Relaxed surfaces of LiTaSiO5 (Pnma)

Miller indices refer to the conventional cell with roughly a = 7.5 Å, b = 6.5 Å, c = 7.4 Å. A slab's termination, or an adsorbate's site, needn't be the most stable one. Unless it was free, the lattice is the bulk crystal's, which may come from another functional.

A (010) slab (8 Li, 40 O, 8 Si and 8 Ta atoms), relaxed in RPBE:
64
Lattice="7.5815 0 0 0 7.7586 0 0 0 28.1732" pbc="T T F"
Li 1.692 6.812 7.059
O 1.933 0.816 7.609
O 1.977 5.077 7.622
Li 0.559 4.296 8.563
O 7.491 2.422 8.71
O 7.444 7.466 8.731
Si 0.887 1.049 8.8
O 4.022 3.615 8.76
Si 3.021 4.967 8.834
O 4.015 6.338 8.801
Li 3.328 0.561 8.883
O 5.163 1.007 9.131
O 6.362 4.871 9.058
Ta 5.655 2.815 9.372
Ta 5.844 6.665 9.398
O 1.735 1.055 10.225
O 2.189 4.9 10.259
O 5.729 2.893 11.206
O 5.791 6.71 11.229
Ta 1.809 1.22 12.262
O 1.373 3.005 12.31
Ta 2.121 5.085 12.262
O 2.569 6.879 12.326
O 0.035 0.404 12.401
O 3.799 1.564 12.445
O 3.901 4.286 12.439
O 0.14 5.442 12.499
Si 4.745 2.898 12.591
Si 6.78 6.777 12.603
O 5.73 2.885 13.877
O 5.775 6.797 13.868
Li 3.86 7.689 14.01
Li 0.069 3.948 14.163
O 1.939 0.994 14.297
O 1.984 4.841 14.305
Si 0.954 0.981 15.582
Si 2.989 4.861 15.571
O 0.009 2.315 15.728
O 3.931 6.196 15.674
O 0.11 7.352 15.734
O 3.826 3.475 15.772
O 6.36 4.759 15.848
O 5.163 0.875 15.863
Ta 5.6 2.659 15.911
Ta 5.911 6.552 15.911
O 2 4.928 16.944
O 1.938 0.986 16.967
O 5.526 2.824 17.948
O 5.979 6.738 17.915
Ta 1.865 1.065 18.801
Ta 2.053 4.973 18.775
O 1.372 2.872 19.042
O 2.571 6.767 19.116
Li 7.119 3.319 19.291
Si 6.812 6.671 19.34
O 0.231 0.264 19.413
Si 4.678 2.83 19.374
O 3.653 4.172 19.442
O 0.224 5.3 19.372
O 3.7 1.457 19.463
Li 4.35 7.342 19.61
O 5.724 3.063 20.565
O 5.768 6.561 20.552
Li 5.483 4.825 21.114

A (010) slab with NH3 added as an adsorbate (3 H, 8 Li, 1 N, 40 O, 8 Si and 8 Ta atoms), relaxed in RPBE with the first 47 atoms held:
68
Lattice="7.5815 0 0 0 7.7586 0 0 0 28.1732" pbc="T T F"
Li 1.692 6.812 5.809
O 1.933 0.816 6.359
O 1.977 5.077 6.372
Li 0.559 4.296 7.313
Si 0.887 1.049 7.55
O 7.491 2.422 7.46
O 4.022 3.615 7.51
O 7.444 7.466 7.481
Li 3.328 0.561 7.633
Si 3.021 4.967 7.584
O 4.015 6.338 7.551
O 6.362 4.871 7.808
O 5.163 1.007 7.881
Ta 5.655 2.815 8.122
Ta 5.844 6.665 8.148
O 1.735 1.055 8.975
O 2.189 4.9 9.009
O 5.729 2.893 9.956
O 5.791 6.71 9.979
Ta 1.809 1.22 11.012
Ta 2.121 5.085 11.012
O 1.373 3.005 11.06
O 2.569 6.879 11.076
O 0.035 0.404 11.151
O 3.799 1.564 11.195
O 3.901 4.286 11.189
O 0.14 5.442 11.249
Si 4.745 2.898 11.341
Si 6.78 6.777 11.353
O 5.73 2.885 12.627
O 5.775 6.797 12.618
Li 3.86 7.689 12.76
Li 0.069 3.948 12.913
O 1.939 0.994 13.047
O 1.984 4.841 13.055
Si 0.954 0.981 14.332
Si 2.989 4.861 14.321
O 3.931 6.196 14.424
O 0.009 2.315 14.478
O 3.826 3.475 14.522
O 0.11 7.352 14.484
O 5.163 0.875 14.613
O 6.36 4.759 14.598
Ta 5.6 2.659 14.661
Ta 5.911 6.552 14.661
O 1.938 0.986 15.717
O 2 4.928 15.694
O 5.584 2.886 16.681
O 5.864 6.683 16.664
Ta 2.048 4.96 17.52
Ta 1.856 1.074 17.59
O 1.379 2.904 17.785
O 2.551 6.751 17.888
O 0.151 0.256 17.964
Li 7.114 3.355 17.968
Si 6.779 6.658 18.04
O 3.767 1.45 18.058
Si 4.704 2.825 18.078
O 0.205 5.302 18.09
Li 4.395 7.314 18.064
O 3.678 4.178 18.207
O 5.73 3.05 19.298
O 5.75 6.592 19.273
Li 5.305 4.846 19.679
N 1.739 1.061 20.069
H 0.823 1.419 20.35
H 1.81 0.109 20.433
H 2.462 1.618 20.528
